Relaxed structures from a DFT study of these cases:
- (benzene)(1,3-cyclohexadiene)ruthenium adsorbed on Si(100)-(2×1), with one H on each dimer atom
- the reaction Si-H* + Ru(C6H6)(chd) → Si-Ru(chd)(C6H6·H)* (Ru(C6H6)(chd) = (benzene)(1,3-cyclohexadiene)ruthenium) on Si(100)-(2×1), with one H on each dimer atom
- the reaction Ru(C6H6)(chd) → RuC12H14(H)* (in which its Ru-C bond parts, with what it took from the surface in brackets; Ru(C6H6)(chd) = (benzene)(1,3-cyclohexadiene)ruthenium) on Si(100)-(2×1), with one H on each dimer atom
- the reaction Si-H* + Ru(C6H6)(chd) → Si-Ru(C6H6)(chd·H)* (Ru(C6H6)(chd) = (benzene)(1,3-cyclohexadiene)ruthenium) on Si(100)-(2×1), with one H on each dimer atom
- the reaction Ru(C6H6)(chd) → Ru(C6H6)* + chd (Ru(C6H6)(chd) = (benzene)(1,3-cyclohexadiene)ruthenium) on Si(100)-(2×1), with one H on each dimer atom

They can include metastable forms and reference structures, such as a clean host or a free molecule. Learned potentials proposed many of the starting structures, and made any amorphous part.

A slab (C6H30RuSi56), relaxed in r2SCAN+rVV10 with the first 32 atoms held:
93
Lattice="10.8715 0 0 0 10.8715 0 0 0 32.5" pbc="T T F"
H 0.806 0.806 6.005
H 6.239 0.804 6
H 1.912 1.912 6.005
H 7.35 1.914 6
H 3.524 3.524 6.005
H 8.957 3.522 6
H 4.63 4.63 6.005
H 10.068 4.632 6
H 0.804 6.239 6
H 6.242 6.242 6.005
H 7.348 7.348 6.005
H 1.914 7.35 6
H 3.522 8.957 6
H 8.959 8.959 6.005
H 4.632 10.068 6
H 10.066 10.066 6.005
Si 0 0 6.928
Si 5.436 0 6.928
Si 2.718 2.718 6.928
Si 8.154 2.718 6.928
Si 0 5.436 6.928
Si 5.436 5.436 6.928
Si 2.718 8.154 6.928
Si 8.154 8.154 6.928
Si 4.077 1.359 8.287
Si 9.513 1.359 8.287
Si 1.359 4.077 8.287
Si 6.795 4.077 8.287
Si 4.077 6.795 8.287
Si 9.513 6.795 8.287
Si 1.359 9.513 8.287
Si 6.795 9.513 8.287
Si 8.132 0.02 9.637
Si 5.457 2.695 9.641
Si 10.862 2.739 9.649
Si 8.164 5.417 9.645
Si 2.693 5.458 9.646
Si 0.025 8.127 9.639
Si 5.415 8.165 9.644
Si 2.736 10.865 9.646
Si 4.078 4.074 10.923
Si 6.778 6.779 10.948
Si 9.513 9.509 10.908
Si 1.383 1.382 10.958
Si 6.795 1.354 11.069
Si 9.514 4.082 11.061
Si 1.355 6.795 11.083
Si 4.072 9.511 11.054
Si 8.157 8.15 12.23
Si 0 10.87 12.223
Si 2.746 2.761 12.304
Si 5.394 5.423 12.279
Si 8.165 2.713 12.448
Si 5.443 10.846 12.449
Si 10.861 5.426 12.47
Si 2.724 8.166 12.46
Si 9.591 1.286 13.705
Si 4.046 1.383 13.741
Si 6.745 4.12 13.719
Si 4.1 6.732 13.743
Si 9.433 6.863 13.719
Si 6.869 9.429 13.714
Si 1.279 9.583 13.709
Si 1.441 4.071 13.766
Si 2.202 0.504 14.923
Si 0.508 2.226 14.913
Si 7.636 5.94 14.934
Si 5.928 7.644 14.929
Si 10.359 8.66 14.93
Si 8.659 10.37 14.923
Si 5.034 3.117 14.974
Si 2.884 5.31 15.174
H 1.94 6.259 15.874
H 2.557 0.101 16.32
H 0.092 2.552 16.314
H 5.251 5.076 16.288
H 8.02 5.568 16.329
H 5.579 8.033 16.33
H 10.73 8.301 16.333
H 8.283 10.751 16.32
Ru 4.134 4.053 16.786
H 1.953 1.985 17.666
H 1.291 4.38 17.827
C 2.662 2.721 18.013
H 4.315 1.335 18.133
C 2.291 4.078 18.115
C 3.998 2.358 18.284
C 3.198 5.05 18.615
H 2.899 6.086 18.689
C 4.923 3.319 18.774
C 4.516 4.662 18.933
H 5.945 3.034 18.979
H 5.23 5.403 19.267

A slab (C12H38RuSi56), relaxed in r2SCAN+rVV10 with the first 32 atoms held:
107
Lattice="10.8715 0 0 0 10.8715 0 0 0 32.5" pbc="T T F"
H 0.806 0.806 6.005
H 6.239 0.804 6
H 1.912 1.912 6.005
H 7.35 1.914 6
H 3.524 3.524 6.005
H 8.957 3.522 6
H 4.63 4.63 6.005
H 10.068 4.632 6
H 0.804 6.239 6
H 6.242 6.242 6.005
H 7.348 7.348 6.005
H 1.914 7.35 6
H 3.522 8.957 6
H 8.959 8.959 6.005
H 4.632 10.068 6
H 10.066 10.066 6.005
Si 0 0 6.928
Si 5.436 0 6.928
Si 2.718 2.718 6.928
Si 8.154 2.718 6.928
Si 0 5.436 6.928
Si 5.436 5.436 6.928
Si 2.718 8.154 6.928
Si 8.154 8.154 6.928
Si 4.077 1.359 8.287
Si 9.513 1.359 8.287
Si 1.359 4.077 8.287
Si 6.795 4.077 8.287
Si 4.077 6.795 8.287
Si 9.513 6.795 8.287
Si 1.359 9.513 8.287
Si 6.795 9.513 8.287
Si 8.131 0.024 9.647
Si 5.464 2.691 9.646
Si 10.845 2.738 9.643
Si 8.174 5.41 9.643
Si 2.696 5.458 9.64
Si 0.022 8.133 9.641
Si 5.414 8.18 9.641
Si 2.741 10.852 9.645
Si 1.35 1.356 10.92
Si 4.08 4.077 10.913
Si 6.796 6.799 10.914
Si 9.514 9.513 10.919
Si 6.8 1.359 11.097
Si 9.493 4.056 11.084
Si 1.358 6.795 11.075
Si 4.096 9.531 11.082
Si 10.862 0.001 12.246
Si 2.716 2.718 12.223
Si 5.437 5.439 12.228
Si 8.153 8.157 12.232
Si 5.463 -0.001 12.513
Si 8.156 2.694 12.525
Si 10.854 5.422 12.451
Si 2.73 8.17 12.451
Si 4.006 1.457 13.729
Si 1.407 3.999 13.692
Si 6.701 4.158 13.742
Si 4.152 6.747 13.693
Si 9.435 6.85 13.695
Si 1.303 9.584 13.702
Si 9.57 1.218 13.786
Si 6.931 9.446 13.763
Si 2.22 0.51 14.926
Si 0.509 2.206 14.93
Si 4.84 3.314 14.932
Si 3.154 4.997 14.889
Si 7.644 5.952 14.94
Si 5.94 7.655 14.928
Si 10.418 8.6 14.902
Si 8.706 10.286 15.136
H 6.809 1.274 15.194
H 0.033 8.113 16.23
H 2.608 0.138 16.325
C 6.909 1.313 16.273
H 0.185 2.601 16.338
H 8.594 2.706 16.29
H 2.779 5.372 16.287
H 8.028 5.583 16.339
H 5.549 8.007 16.329
H 5.101 3.04 16.373
H 5.575 10.556 16.681
H 7.842 9.48 16.767
C 7.871 2.168 16.894
C 6.183 0.455 17.15
Ru 8.26 0.08 17.335
H 0.464 10.469 17.268
H 9.708 8.664 17.879
C 10.68 10.595 18.122
H 4.692 1.391 18.349
C 7.934 2.112 18.294
C 9.69 9.618 18.382
C 5.69 0.952 18.483
H 8.768 2.604 18.785
H 0.903 1.413 18.854
C 0.089 0.726 19.053
C 6.656 1.984 19.097
H 6.173 2.967 19.143
H 5.559 0.097 19.151
C 8.826 9.855 19.482
H 8.042 9.141 19.708
H 6.9 1.715 20.127
C 10.222 0.831 20.226
C 9.12 0.001 20.4
H 10.458 1.59 20.961
H 8.491 0.114 21.275
